Relaxed surfaces of Co2B2La4Zn2NaLi (P4mm)

Miller indices refer to the conventional cell with roughly a = 3.6 Å, c = 20.6 Å. A slab's termination, or an adsorbate's site, needn't be the most stable one. Unless it was free, the lattice is the bulk crystal's, which may come from another functional.

A (001) slab (2 B, 2 Co, 4 La, 1 Li, 1 Na and 2 Zn atoms, net moment 0.7 μB), relaxed in r2SCAN+rVV10 with the first 7 atoms held:
12
Lattice="3.5684 0 0 0 3.5684 0 0 0 33.5323" pbc="T T F"
La 1.784 1.784 12.673
Zn 0 0 14.564
La 1.784 1.784 16.728
B 0 0 18.338
Co 1.784 0 19.205
Co 0 1.784 19.205
B 1.784 1.784 20.074
Na 1.784 1.784 7.805
Li 0 0 10.024
La 0 0 21.683
Zn 1.784 1.784 23.86
La 0 0 25.682

A (110) slab (10 B, 10 Co, 20 La, 5 Li, 5 Na and 10 Zn atoms, net moment 0.8 μB), relaxed in r2SCAN+rVV10 with the first 24 atoms held:
60
Lattice="5.0465 0 0 0 21.0119 0 0 0 26.9945" pbc="T T F"
Co 1.262 0.022 11.605
Co 3.785 0.022 11.605
B 0 0.891 12.866
La 2.523 2.496 12.866
Zn 0 4.675 12.866
La 2.523 6.529 12.866
Na 0 9.649 12.866
Li 2.523 11.888 12.866
La 0 14.502 12.866
Zn 2.523 16.393 12.866
La 0 18.557 12.866
B 2.523 20.167 12.866
Co 1.262 0.022 14.128
Co 3.785 0.022 14.128
B 2.523 0.891 15.39
La 0 2.496 15.39
Zn 2.523 4.675 15.39
La 0 6.529 15.39
Na 2.523 9.649 15.39
Li 0 11.888 15.39
La 2.523 14.502 15.39
Zn 0 16.393 15.39
La 2.523 18.557 15.39
B 0 20.167 15.39
Na 0 9.578 7.595
La 2.523 2.235 7.655
La 2.523 6.263 7.68
La 0 14.707 7.717
La 0 18.805 7.672
Zn 0 4.522 7.959
Li 2.523 11.956 8.027
Zn 2.523 16.523 7.961
B 0 1.047 8.13
B 2.523 19.998 8.13
Co 1.262 0.019 9.106
Co 3.784 0.019 9.106
Li 0 11.932 10.128
Zn 0 16.437 10.137
Zn 2.523 4.641 10.152
Na 2.523 9.55 10.233
B 2.523 0.965 10.35
La 0 2.565 10.426
La 0 6.532 10.367
La 2.523 14.543 10.373
La 2.523 18.491 10.431
B 0 20.09 10.351
Co 1.263 0.018 16.628
Co 3.784 0.018 16.628
Li 2.523 11.961 17.706
Zn 2.523 16.516 17.747
Zn 0 4.503 17.756
B 0 0.794 17.91
La 0 14.759 17.889
B 2.523 20.232 17.903
La 2.523 6.174 17.956
Na 0 9.531 18.04
La 2.523 2.197 18.504
La 0 18.821 18.468
Co 1.261 0.002 19.157
Co 3.786 0.002 19.157

A (104) slab (8 B, 8 Co, 16 La, 4 Li, 4 Na and 8 Zn atoms, net moment 0.3 μB), relaxed in r2SCAN+rVV10 with the first 22 atoms held:
48
Lattice="3.5684 0 0 0 25.4014 0 0 0 26.9465" pbc="T T F"
La 1.784 12.343 11.343
Co 1.784 15.394 11.259
Zn 0 9.55 11.603
Li 0 3.818 12.023
La 1.784 6.983 12.016
La 0 22.782 11.964
Na 1.784 0.964 12.241
Zn 1.784 20.245 12.398
La 0 17.44 12.649
Co 0 14.391 12.735
B 1.784 15.11 13.223
B 0 12.671 13.723
Co 1.784 13.389 14.211
La 1.784 10.337 14.295
Zn 0 7.545 14.555
La 0 20.777 14.916
Li 0 1.813 14.975
La 1.784 4.978 14.968
Na 1.784 24.36 15.193
Zn 1.784 18.24 15.349
La 0 15.435 15.601
Co 0 12.386 15.687
B 0 16.986 7.909
La 1.784 14.539 8.364
Co 1.784 17.307 8.396
Zn 0 11.802 8.761
La 1.784 9.255 9.097
La 0 24.426 9.087
Na 1.784 2.722 9.205
Li 0 5.827 9.153
La 0 19.396 9.3
Zn 1.784 22.054 9.609
Co 0 16.432 9.846
B 1.784 17.124 10.317
B 0 14.664 10.742
B 1.784 13.119 16.2
B 0 10.672 16.65
Co 1.784 11.365 17.109
Zn 0 5.872 17.267
Li 0 0.284 17.796
La 1.784 3.487 17.809
La 1.784 8.425 17.773
La 0 18.531 17.848
Na 1.784 22.293 18.15
Zn 1.784 16.003 18.183
Co 0 10.516 18.572
La 0 13.275 18.582
B 1.784 10.856 19.061

A (113) slab (10 B, 10 Co, 20 La, 5 Li, 5 Na and 10 Zn atoms, net moment 2.3 μB), relaxed in r2SCAN+rVV10 with the first 23 atoms held:
60
Lattice="5.0465 0 0 2.5232 22.3338 0 0 0 28.067" pbc="T T F"
Na 2.523 7.367 11.809
La 5.046 22.116 11.758
Co 3.785 19.361 12.107
Co 6.308 19.361 12.107
Zn 5.046 1.832 12.497
La 5.046 16.603 12.454
Li 5.046 9.474 12.568
B 2.523 18.118 13
La 2.523 3.577 13.125
La 2.523 11.933 13.454
B 5.046 19.751 13.588
Zn 5.046 13.713 14.095
La 2.523 21.261 14.132
Na 5.046 6.512 14.183
Co 3.785 18.506 14.481
Co 6.308 18.506 14.481
La 2.523 15.748 14.828
Zn 2.523 0.977 14.871
Li 2.523 8.619 14.942
B 5.046 17.263 15.374
La 5.046 2.722 15.499
La 5.046 11.078 15.827
B 2.523 18.896 15.962
Li 5.046 11.359 8.009
La 2.523 14.056 8.769
La 5.046 0.467 8.995
B 5.046 21.561 9.036
Na 5.046 8.27 9.387
Zn 5.046 15.537 9.567
La 2.523 17.926 9.602
Co 3.838 20.337 9.811
Co 6.255 20.337 9.811
Li 2.523 10.503 9.992
Zn 2.523 2.438 10.184
La 5.046 4.16 10.601
B 5.046 19.025 10.648
La 5.046 12.743 11.109
B 2.523 20.64 11.224
Zn 2.523 14.654 11.651
La 5.046 20.349 16.599
Na 2.523 5.657 16.683
Zn 2.523 12.845 16.655
Co 3.777 17.644 16.836
Co 6.316 17.644 16.836
La 5.046 14.854 17.117
Li 5.046 7.874 17.173
Zn 2.523 22.315 17.34
B 2.523 16.323 17.7
La 2.523 1.813 17.828
La 2.523 10.396 18.341
B 5.046 17.943 18.304
Zn 5.046 12.194 18.748
Co 3.839 16.619 19.114
Co 6.254 16.619 19.114
Na 5.046 4.528 19.199
La 2.523 18.988 19.419
Zn 5.046 21.435 19.455
La 2.523 14.146 19.893
B 5.046 15.376 19.858
La 5.046 0.51 20.213

A (105) slab (8 B, 8 Co, 16 La, 4 Li, 4 Na and 8 Zn atoms, net moment 2.1 μB), relaxed in r2SCAN+rVV10 with the first 14 atoms held:
48
Lattice="3.5684 0 0 0 27.5651 0 0 0 26.2914" pbc="T T F"
Co 1.784 13.724 11.109
Co 0 12.569 12.469
La 0 20.994 12.601
La 0 15.609 12.71
Zn 1.784 18.425 12.761
B 1.784 13.231 13.031
B 0 10.753 13.268
Na 1.784 24.526 13.26
Li 0 27.388 13.35
Zn 0 5.567 13.545
La 1.784 8.371 13.586
La 1.784 2.97 13.681
Co 1.784 11.414 13.829
Co 0 10.259 15.189
Na 1.784 1.657 7.836
Li 0 4.622 7.963
B 0 15.752 7.994
La 1.784 13.255 8.124
La 1.784 8 8.155
Zn 0 10.532 8.244
Co 1.784 16.007 8.513
La 0 17.953 9.74
Co 0 14.948 9.838
La 0 23.184 9.829
Zn 1.784 20.751 10.136
B 1.784 15.572 10.394
B 0 13.078 10.505
Na 1.784 26.827 10.453
Li 0 2.284 10.582
Zn 0 8.056 10.683
La 1.784 5.494 10.941
La 1.784 10.745 10.882
La 0 18.642 15.261
La 0 13.268 15.414
Zn 1.784 16.069 15.545
B 1.784 10.926 15.78
Zn 0 3.739 15.999
B 0 8.454 15.969
Na 1.784 22.236 16.018
Li 0 25.689 16
La 1.784 1.311 16.352
Co 1.784 9.09 16.491
La 1.784 6.103 16.96
Co 0 8.107 17.865
Zn 1.784 13.566 18.056
La 0 16.06 18.061
La 0 10.838 18.177
B 1.784 8.412 18.396

A (001) slab (2 B, 2 Co, 4 La, 1 Li, 1 Na and 2 Zn atoms), relaxed in r2SCAN+rVV10 with the first 8 atoms held:
12
Lattice="3.5684 0 0 0 3.5684 0 0 0 34.4125" pbc="T T F"
Zn 0 0 12.325
La 1.784 1.784 14.489
B 0 0 16.098
Co 1.784 0 16.966
Co 0 1.784 16.966
B 1.784 1.784 17.834
La 0 0 19.439
Zn 1.784 1.784 21.618
Li 0 0 7.733
La 1.784 1.784 10.432
La 0 0 23.485
Na 1.784 1.784 26.51

A (102) slab (8 B, 8 Co, 16 La, 4 Li, 4 Na and 8 Zn atoms, net moment 1.3 μB), relaxed in r2SCAN+rVV10 with the first 18 atoms held:
48
Lattice="3.5684 0 0 0 22.1908 0 0 0 28.2806" pbc="T T F"
Co 1.784 18.769 11.61
Li 0 8.961 12.048
La 0 21.111 12.406
La 1.784 15.85 12.503
Na 1.784 6.267 13.017
Co 0 18.195 13.3
Zn 0 13.227 13.497
B 1.784 19.017 13.579
La 0 2.74 13.703
La 1.784 10.862 14.578
B 0 16.8 14.71
Zn 1.784 0.41 14.796
Co 1.784 17.621 14.989
Li 0 7.814 15.427
La 0 19.963 15.785
La 1.784 14.702 15.882
Na 1.784 5.12 16.396
Co 0 17.047 16.678
Zn 1.784 2.993 7.995
B 0 19.549 7.992
La 1.784 13.138 8.117
Co 1.784 20.002 8.376
La 0 0.031 8.801
Li 0 10.066 8.946
La 1.784 17.241 8.979
Na 1.784 6.938 9.281
Zn 0 14.706 9.967
Co 0 19.464 9.987
B 1.784 20.244 10.29
La 0 3.631 10.37
La 1.784 12.254 11.056
B 0 17.951 11.295
Zn 1.784 1.382 11.382
Zn 0 12.227 16.905
B 1.784 17.862 16.993
La 0 1.408 17.222
La 1.784 9.867 17.872
B 0 15.564 17.998
Co 1.784 16.348 18.298
Zn 1.784 21.137 18.302
La 0 18.578 19.305
La 1.784 13.588 19.455
Na 1.784 4.027 19.732
Co 0 15.826 19.911
Li 0 7.696 20.005
La 0 0.443 20.183
Zn 0 10.567 20.204
B 1.784 16.273 20.291

A (103) slab (8 B, 8 Co, 16 La, 4 Li, 4 Na and 8 Zn atoms, net moment 0.2 μB), relaxed in r2SCAN+rVV10 with the first 18 atoms held:
48
Lattice="3.5684 0 0 0 23.5818 0 0 0 29.2741" pbc="T T F"
Zn 0 11.367 12.466
La 0 19.326 12.516
Co 0 16.312 12.983
La 1.784 8.872 13.197
B 1.784 17.086 13.377
Li 0 5.733 13.6
Na 1.784 2.928 14.174
B 0 14.729 14.179
La 0 22.92 14.347
Co 1.784 15.502 14.573
La 1.784 12.485 15.038
Zn 1.784 20.458 15.095
Zn 0 9.747 15.646
La 0 17.706 15.696
Co 0 14.692 16.162
La 1.784 7.252 16.377
B 1.784 15.466 16.557
Li 0 4.113 16.78
B 0 18.308 7.891
Co 1.784 18.708 8.34
La 1.784 15.932 8.616
La 0 20.793 9.142
Zn 0 13.297 9.367
Co 0 17.977 9.88
La 1.784 10.816 9.989
B 1.784 18.731 10.278
Li 0 7.491 10.445
Na 1.784 4.477 10.963
B 0 16.324 10.974
La 0 0.798 11.425
Co 1.784 17.109 11.409
Zn 1.784 21.965 11.734
La 1.784 14.122 11.89
B 0 13.115 17.333
Na 1.784 1.241 17.399
La 0 21.252 17.558
Co 1.784 13.845 17.691
Zn 1.784 18.707 18.232
Zn 0 8.504 18.495
La 1.784 11.057 18.873
La 0 15.98 19.011
Co 0 13.181 19.246
La 1.784 6.202 19.367
B 1.784 13.675 19.684
Li 0 3.01 19.775
La 0 19.351 20.581
Na 1.784 23.126 20.558
Zn 1.784 17.041 21.582

A (105) slab (8 B, 8 Co, 16 La, 4 Li, 4 Na and 8 Zn atoms), relaxed in r2SCAN+rVV10 with the first 13 atoms held:
48
Lattice="3.5684 0 0 0 27.5651 0 0 0 26.5125" pbc="T T F"
Co 0 12.569 12.461
La 0 20.994 12.593
La 0 15.609 12.702
Zn 1.784 18.425 12.753
B 1.784 13.231 13.024
B 0 10.753 13.26
Na 1.784 24.526 13.252
Li 0 27.388 13.342
Zn 0 5.567 13.538
La 1.784 8.371 13.578
La 1.784 2.97 13.673
Co 1.784 11.414 13.821
Co 0 10.259 15.181
Li 0 4.468 8.039
B 0 15.671 7.951
La 1.784 7.886 8.146
La 1.784 13.194 8.132
Zn 0 10.432 8.254
Co 1.784 15.94 8.47
La 0 17.929 9.576
Co 0 14.927 9.824
La 0 22.975 9.97
Zn 1.784 20.539 10.171
B 1.784 15.561 10.362
Na 1.784 26.678 10.391
Li 0 2.316 10.536
B 0 13.077 10.512
Zn 0 8.082 10.646
La 1.784 10.752 10.87
La 1.784 5.518 10.96
Co 1.784 13.732 11.118
La 0 18.563 15.339
La 0 13.251 15.407
Zn 1.784 15.991 15.567
B 1.784 10.919 15.773
Zn 0 3.646 16.04
B 0 8.444 15.951
Na 1.784 22.176 15.975
Li 0 25.6 15.995
La 1.784 1.208 16.304
Co 1.784 9.08 16.477
La 1.784 6.089 16.872
Co 0 8.091 17.848
Zn 1.784 13.548 18.033
La 0 16.076 18.068
La 0 10.819 18.168
B 1.784 8.377 18.375
Na 1.784 19.624 18.652

A (201) slab (12 B, 12 Co, 24 La, 6 Li, 6 Na and 12 Zn atoms, net moment 1.7 μB), relaxed in r2SCAN+rVV10 with the first 26 atoms held:
72
Lattice="3.5684 0 0 0 42.175 0 0 0 26.1173" pbc="T T F"
Na 1.784 30.4 11.186
Li 0 11.544 11.376
La 1.784 35.235 11.597
Zn 0 16.033 11.757
La 1.784 39.276 11.94
B 0 19.792 12.076
Co 1.784 20.657 12.149
Co 0 41.744 12.149
B 1.784 0.435 12.223
La 0 23.121 12.359
Zn 1.784 4.205 12.543
La 0 27.141 12.7
Na 1.784 9.161 12.964
Li 0 32.48 13.153
La 1.784 13.997 13.375
Zn 0 36.969 13.535
La 1.784 18.038 13.718
Co 0 20.506 13.927
B 0 40.729 13.854
Co 1.784 41.593 13.927
B 1.784 21.371 14.001
La 0 1.883 14.136
Zn 1.784 25.142 14.321
La 0 5.902 14.478
Na 1.784 30.098 14.742
Li 0 11.242 14.931
Li 0 13.554 6.955
Zn 0 16.084 8.072
La 1.784 35.833 8.123
La 1.784 39.83 8.342
B 0 20.22 8.606
B 1.784 0.63 8.738
Co 1.784 20.946 8.699
Co 0 42.066 8.707
La 0 23.236 8.768
Zn 1.784 4.672 8.862
Na 1.784 9.529 9.178
La 0 27.375 9.526
Li 0 32.934 9.454
La 1.784 14.367 9.841
La 1.784 18.343 9.974
Zn 0 37.442 9.963
B 0 40.949 10.324
La 0 2.239 10.411
Co 0 20.889 10.423
Co 1.784 41.82 10.41
B 1.784 21.761 10.489
Zn 1.784 25.263 10.699
La 0 6.104 10.936
La 1.784 34.996 14.99
Zn 0 15.868 15.391
B 0 19.399 15.587
Co 1.784 20.272 15.653
La 1.784 38.898 15.709
Co 0 41.515 15.665
B 1.784 0.217 15.751
Zn 1.784 3.718 16.14
La 0 22.809 16.115
La 0 26.651 16.259
La 1.784 13.751 16.638
Na 1.784 8.959 16.747
Zn 0 36.047 17.204
La 1.784 17.912 17.3
Li 0 32.957 17.279
B 0 40.534 17.331
Co 0 20.206 17.376
Co 1.784 41.271 17.368
B 1.784 20.94 17.472
La 0 1.363 17.701
La 0 5.519 17.745
Zn 1.784 24.917 18.08
Na 1.784 29.451 18.328

A (112) slab (10 B, 10 Co, 20 La, 5 Li, 5 Na and 10 Zn atoms, net moment 2 μB), relaxed in r2SCAN+rVV10 with the first 20 atoms held:
60
Lattice="5.0465 0 0 0 21.6094 0 0 0 27.5019" pbc="T T F"
La 0 5.17 11.59
La 0 17.455 11.946
Na 2.523 8.204 12.319
B 2.523 19.02 12.322
B 0 20.708 12.727
Li 0 10.381 12.842
La 2.523 0.659 13.102
La 2.523 12.922 13.452
Zn 0 2.778 13.611
Co 1.262 19.569 13.751
Co 3.785 19.569 13.751
Zn 0 14.761 13.894
La 2.523 4.581 14.044
La 2.523 16.865 14.399
Na 0 7.614 14.772
B 0 18.431 14.775
B 2.523 20.118 15.18
Li 2.523 9.792 15.295
La 0 0.07 15.555
La 0 12.333 15.906
La 2.523 1.618 7.849
B 0 0.394 8.046
Li 0 11.673 8.138
La 2.523 14.475 8.574
Zn 0 3.717 8.796
La 2.523 5.458 8.912
Co 1.209 20.87 8.939
Co 3.838 20.87 8.939
La 2.523 18.462 8.97
Zn 0 16.051 9.203
Na 0 8.68 9.746
B 0 19.652 9.904
Li 2.523 11.046 10.179
B 2.523 21.346 10.305
La 0 1.277 10.702
Zn 2.523 3.341 10.961
La 0 13.465 11.058
Co 1.265 20.148 11.319
Co 3.782 20.148 11.319
Zn 2.523 15.419 11.361
Zn 2.523 2.136 16.156
Co 1.266 18.984 16.183
Co 3.78 18.984 16.183
La 0 4.069 16.455
Zn 2.523 14.19 16.571
La 0 16.245 16.798
B 2.523 17.78 17.195
Na 2.523 6.972 17.381
Li 0 9.279 17.614
B 0 19.473 17.598
Zn 0 1.484 18.301
La 2.523 11.94 18.509
La 2.523 20.66 18.542
Co 1.209 18.256 18.563
Co 3.837 18.256 18.563
Zn 0 13.76 18.678
La 2.523 3.025 18.954
B 0 17.121 19.454
La 2.523 15.881 19.62
Na 0 6.227 19.77

A (111) slab (10 B, 10 Co, 20 La, 5 Li, 5 Na and 10 Zn atoms, net moment 2.3 μB), relaxed in r2SCAN+rVV10 with the first 21 atoms held:
60
Lattice="5.0465 0 0 2.5232 21.1628 0 0 0 28.004" pbc="T T F"
Zn 2.523 4.04 11.97
La 5.046 5.881 12.192
Na 2.523 8.978 12.563
Co 3.785 20.433 12.668
Co 6.308 20.433 12.668
Li 5.046 11.202 12.83
La 2.523 13.797 13.142
Zn 5.046 15.675 13.368
La 2.523 17.823 13.626
B 5.046 19.421 13.817
B 2.523 21.145 14.024
La 2.523 1.575 14.216
Zn 5.046 3.739 14.476
La 2.523 5.58 14.697
Na 5.046 8.678 15.069
Co 3.785 20.132 15.174
Co 6.308 20.132 15.174
Li 2.523 10.901 15.336
La 5.046 13.496 15.647
Zn 2.523 15.374 15.873
La 5.046 17.522 16.131
Li 5.047 11.868 8.004
La 2.525 14.693 8.057
Zn 5.047 16.409 8.532
La 2.524 18.707 8.502
La 2.524 1.963 9.053
B 5.047 19.836 9.1
B 5.047 0.722 9.355
Zn 5.047 4.15 9.578
La 2.524 5.899 9.608
Na 5.047 9.158 9.984
Li 2.524 11.558 10.11
Co 3.785 20.738 10.193
Co 6.309 20.738 10.193
La 5.048 14.071 10.645
Zn 2.524 16.033 10.705
La 5.047 18.041 11.192
B 2.524 19.647 11.311
B 2.523 0.361 11.544
La 5.046 1.944 11.817
B 2.523 19.132 16.317
B 5.046 20.83 16.528
La 5.046 1.278 16.781
Zn 2.523 3.39 17.098
La 5.047 5.365 17.152
Na 2.523 8.343 17.736
Li 5.046 10.69 17.726
Co 3.785 19.822 17.657
Co 6.307 19.822 17.657
La 2.524 13.474 18.194
Zn 5.047 15.208 18.221
B 5.046 18.892 18.841
B 2.523 20.407 19.04
Zn 5.044 3.039 19.285
La 2.523 17.408 19.257
La 2.523 0.585 19.819
La 2.52 4.612 19.766
Na 5.045 7.848 20.205
Co 3.786 19.491 20.198
Co 6.306 19.491 20.197

A (113) slab (10 B, 10 Co, 20 La, 5 Li, 5 Na and 10 Zn atoms, net moment 2 μB), relaxed in r2SCAN+rVV10 with the first 26 atoms held:
60
Lattice="5.0465 0 0 2.5232 22.3338 0 0 0 29.1243" pbc="T T F"
Co 3.785 19.361 12.107
Co 6.308 19.361 12.107
Zn 5.046 1.832 12.497
La 5.046 16.603 12.454
Li 5.046 9.474 12.568
B 2.523 18.118 13
La 2.523 3.577 13.125
La 2.523 11.933 13.454
B 5.046 19.751 13.588
Zn 5.046 13.713 14.095
La 2.523 21.261 14.132
Na 5.046 6.512 14.183
Co 3.785 18.506 14.481
Co 6.308 18.506 14.481
La 2.523 15.748 14.828
Zn 2.523 0.977 14.871
Li 2.523 8.619 14.942
B 5.046 17.263 15.374
La 5.046 2.722 15.499
La 5.046 11.078 15.827
B 2.523 18.896 15.962
Zn 2.523 12.857 16.469
La 5.046 20.406 16.506
Na 2.523 5.657 16.557
Co 3.785 17.651 16.854
Co 6.308 17.651 16.854
Li 5.047 10.877 8.35
La 2.523 13.888 8.757
La 5.046 0.468 9.014
B 5.046 21.576 9.081
Zn 5.047 15.494 9.541
La 2.523 17.91 9.626
Co 3.838 20.345 9.828
Co 6.255 20.345 9.828
Zn 2.523 2.443 10.185
Li 2.523 10.471 10.205
La 5.046 4.127 10.59
B 5.046 19.019 10.645
La 5.046 12.823 11.146
B 2.523 20.65 11.238
Na 2.523 7.313 11.611
Zn 2.523 14.72 11.59
La 5.047 22.158 11.813
La 5.046 14.854 17.126
Li 5.047 7.875 17.174
Zn 5.047 0.007 17.361
B 2.523 16.349 17.711
La 2.523 1.854 17.87
La 2.524 10.441 18.269
B 5.046 17.965 18.316
Zn 5.047 12.204 18.746
Na 5.047 4.6 19.114
Co 3.84 16.631 19.126
Co 6.253 16.631 19.126
La 2.523 19.021 19.39
Zn 5.047 21.422 19.415
La 2.523 14.155 19.888
B 5.046 15.386 19.863
La 5.047 0.519 20.253
Na 2.523 3.325 21.48

A (112) slab (10 B, 10 Co, 20 La, 5 Li, 5 Na and 10 Zn atoms, net moment 3.3 μB), relaxed in r2SCAN+rVV10 with the first 25 atoms held:
60
Lattice="5.0465 0 0 0 21.6094 0 0 0 29.6323" pbc="T T F"
La 2.523 16.865 12.354
Na 0 7.614 12.727
B 0 18.431 12.73
B 2.523 20.118 13.135
Li 2.523 9.792 13.25
La 0 0.07 13.51
La 0 12.333 13.86
Zn 2.523 2.188 14.019
Co 1.262 18.979 14.159
Co 3.785 18.979 14.159
Zn 2.523 14.172 14.302
La 0 3.992 14.452
La 0 16.276 14.807
Na 2.523 7.025 15.18
B 2.523 17.841 15.183
B 0 19.529 15.589
Li 0 9.203 15.703
La 2.523 21.09 15.963
La 2.523 11.744 16.314
Zn 0 1.599 16.472
Co 1.262 18.39 16.612
Co 3.785 18.39 16.612
Zn 0 13.583 16.755
La 2.523 3.403 16.905
La 2.523 15.687 17.261
Na 0 9.362 7.513
Li 2.523 11.136 8.69
La 0 13.792 8.966
Co 1.258 20.139 9.343
Co 3.789 20.139 9.343
La 0 17.819 9.445
Zn 2.523 15.402 9.619
Na 2.523 8.188 10.15
B 2.523 19.05 10.321
La 2.523 0.545 10.45
Li 0 10.481 10.637
B 0 20.676 10.715
La 2.523 12.94 11.554
Zn 0 2.584 11.686
Zn 0 14.879 11.706
Co 1.262 19.565 11.732
Co 3.784 19.565 11.732
La 2.523 4.285 11.871
B 0 17.196 17.63
Na 0 6.451 17.827
Li 2.523 8.736 17.972
B 2.523 19.023 18.049
La 0 20.6 18.334
La 0 11.339 18.768
Zn 2.523 0.942 19.073
Zn 2.523 13.122 19.094
Co 1.259 17.842 19.064
Co 3.787 17.842 19.064
La 0 2.781 19.356
B 2.523 16.636 19.813
La 0 15.316 19.888
B 0 18.64 20.239
La 2.523 19.62 21.02
Zn 0 0.217 21.205
La 2.523 1.739 21.904

A (110) slab (10 B, 10 Co, 20 La, 5 Li, 5 Na and 10 Zn atoms, net moment 1.2 μB), relaxed in r2SCAN+rVV10:
60
Lattice="5.0465 0 0 0 21.0119 0 0 0 28.2562" pbc="T T F"
Co 3.785 0.011 7.882
La 2.422 2.041 8.426
La 0.1 18.989 8.454
Na 5.04 9.521 8.895
La 2.46 6.136 8.952
La 0.061 14.834 8.985
B 0.002 0.775 9.104
B 2.519 20.265 9.107
Zn 4.967 4.496 9.203
Zn 2.601 16.532 9.213
Li 2.546 12.019 9.305
Co 1.261 0.02 10.359
Co 3.783 0.019 10.386
Zn 2.521 4.575 11.419
Li 0.014 11.986 11.418
Zn 5.045 16.508 11.391
La 5.042 2.515 11.526
Na 2.517 9.507 11.51
La 2.525 18.54 11.526
B 2.52 0.895 11.622
B 0.002 20.154 11.621
La 5.032 6.491 11.68
La 2.532 14.58 11.709
Co 1.261 0.021 12.873
Co 3.784 0.021 12.87
B 5.044 0.902 14.128
La 2.507 2.48 14.128
Zn 5.03 4.55 14.128
La 2.513 6.358 14.128
Na 5.042 9.68 14.128
Li 2.53 11.927 14.128
La 0.004 14.69 14.128
Zn 2.537 16.542 14.128
La 0.015 18.575 14.128
B 2.525 20.156 14.128
Co 1.261 0.021 15.383
Co 3.784 0.021 15.386
La 2.532 14.58 16.547
B 2.52 0.895 16.634
La 5.032 6.491 16.576
B 0.002 20.154 16.635
La 5.042 2.515 16.73
Na 2.517 9.507 16.746
La 2.525 18.54 16.73
Zn 2.521 4.575 16.837
Li 0.014 11.986 16.838
Zn 5.045 16.508 16.865
Co 1.261 0.02 17.897
Co 3.783 0.019 17.87
Li 2.546 12.019 18.951
Zn 2.601 16.532 19.044
Zn 4.967 4.496 19.053
B 2.519 20.265 19.149
B 0.002 0.775 19.153
La 2.46 6.136 19.304
La 0.061 14.834 19.272
Na 5.04 9.521 19.362
La 2.422 2.041 19.83
La 0.1 18.989 19.803
Co 3.785 0.011 20.374

A (114) slab (10 B, 10 Co, 20 La, 5 Li, 5 Na and 10 Zn atoms, net moment 2.8 μB), relaxed in r2SCAN+rVV10 with the first 26 atoms held:
60
Lattice="5.0465 0 0 0 23.3102 0 0 0 28.1092" pbc="T T F"
Co 1.262 17.321 11.786
Co 3.785 17.321 11.786
La 2.523 14.542 11.85
La 0 9.794 12.369
Na 2.523 4.327 12.542
B 0 15.993 12.547
Zn 0 22.061 12.663
Zn 2.523 11.499 13.188
B 2.523 17.558 13.299
La 2.523 0.423 13.466
Li 0 6.346 13.512
La 0 19.005 13.994
La 0 13.45 14.125
Co 1.262 16.229 14.06
Co 3.785 16.229 14.06
La 2.523 8.702 14.643
Na 0 3.235 14.817
B 2.523 14.901 14.822
Zn 2.523 20.969 14.937
Zn 0 10.407 15.462
B 0 16.465 15.573
La 0 22.641 15.74
Li 2.523 5.254 15.786
Co 1.262 15.136 16.334
Co 3.785 15.136 16.334
La 2.523 17.912 16.268
La 0 12.432 7.938
Li 0 8.717 8.942
Zn 2.523 13.807 8.85
B 2.523 19.879 9.024
La 0 16.192 9.138
La 0 21.094 9.088
Co 1.317 18.564 9.631
Co 3.729 18.564 9.631
Na 0 5.473 10.214
La 2.523 10.958 10.162
B 2.523 17.153 10.298
Zn 2.523 22.893 10.427
Zn 0 12.766 10.837
La 0 1.268 11.029
B 0 18.7 11.065
Li 2.523 7.482 11.226
La 2.523 20.128 11.798
La 2.523 12.328 16.323
La 0 7.82 16.971
B 0 13.753 17.052
Na 2.523 2.052 17.155
Zn 0 19.735 17.295
Zn 2.523 9.55 17.666
B 2.523 15.294 17.82
Li 0 4.268 17.879
La 2.523 21.504 17.974
Co 1.317 13.885 18.488
Co 3.73 13.885 18.488
La 0 11.354 19.009
La 0 16.255 18.981
B 2.523 12.567 19.095
Zn 2.523 18.641 19.266
Na 0 0.698 19.59
La 0 19.959 20.204

A (101) slab (6 B, 6 Co, 12 La, 3 Li, 3 Na and 6 Zn atoms, net moment 1.6 μB), relaxed in r2SCAN+rVV10 with the first 12 atoms held:
36
Lattice="3.5684 0 0 0 21.3127 0 0 0 25.5642" pbc="T T F"
Na 1.784 8.617 11.338
B 0 19.285 11.34
Co 1.784 20.14 11.485
La 0 1.265 11.899
La 1.784 13.401 12.151
La 0 5.242 12.575
La 1.784 17.399 12.83
Co 0 19.841 13.244
B 1.784 20.697 13.39
Li 0 10.526 13.472
Zn 1.784 3.115 14.023
Zn 0 14.967 14.226
Na 1.784 9.452 7.848
B 0 20.011 7.92
Co 1.784 20.717 8.074
La 0 1.689 8.329
La 1.784 13.804 9.018
La 1.784 18.047 9.219
La 0 5.815 9.353
Co 0 20.522 9.787
B 1.784 0.073 9.927
Li 0 11.048 10.189
Zn 1.784 3.583 10.382
Zn 0 15.617 10.668
B 0 18.597 14.808
Co 1.784 19.447 14.948
Na 1.784 8.156 15.349
La 0 0.612 15.573
La 1.784 12.871 15.687
La 0 4.361 16.126
La 1.784 16.892 16.44
Co 0 19.226 16.658
B 1.784 19.93 16.822
Zn 1.784 2.373 17.694
Zn 0 14.177 17.751
Li 0 11.471 18.341

A (100) slab (6 B, 6 Co, 12 La, 3 Li, 3 Na and 6 Zn atoms, net moment 0.3 μB), relaxed in r2SCAN+rVV10 with the first 12 atoms held:
36
Lattice="3.5684 0 0 0 21.0119 0 0 0 24.561" pbc="T T F"
Co 1.784 0.022 11.388
La 0 2.496 11.388
La 0 6.529 11.388
Li 0 11.888 11.388
Zn 0 16.393 11.388
B 0 20.167 11.388
Co 0 0.022 13.173
B 1.784 0.891 13.173
Zn 1.784 4.675 13.173
Na 1.784 9.649 13.173
La 1.784 14.502 13.173
La 1.784 18.557 13.173
Li 0 13.19 7.028
Zn 0 16.025 7.615
La 0 2.311 7.808
Co 1.784 0.023 7.926
B 0 20.301 7.893
La 0 6.528 8.232
Na 1.784 10.001 9.201
La 1.784 18.535 9.383
Zn 1.784 4.5 9.549
Co 0 0.105 9.65
B 1.784 0.98 9.641
La 1.784 14.624 9.623
Li 0 11.859 14.804
B 0 20.074 14.922
Co 1.784 20.949 14.913
La 0 6.373 15.004
Zn 0 16.54 15.038
La 0 2.508 15.138
La 1.784 14.461 16.351
Co 0 0.021 16.636
B 1.784 0.762 16.666
Na 1.784 9.706 16.838
La 1.784 18.744 16.755
Zn 1.784 4.739 16.918
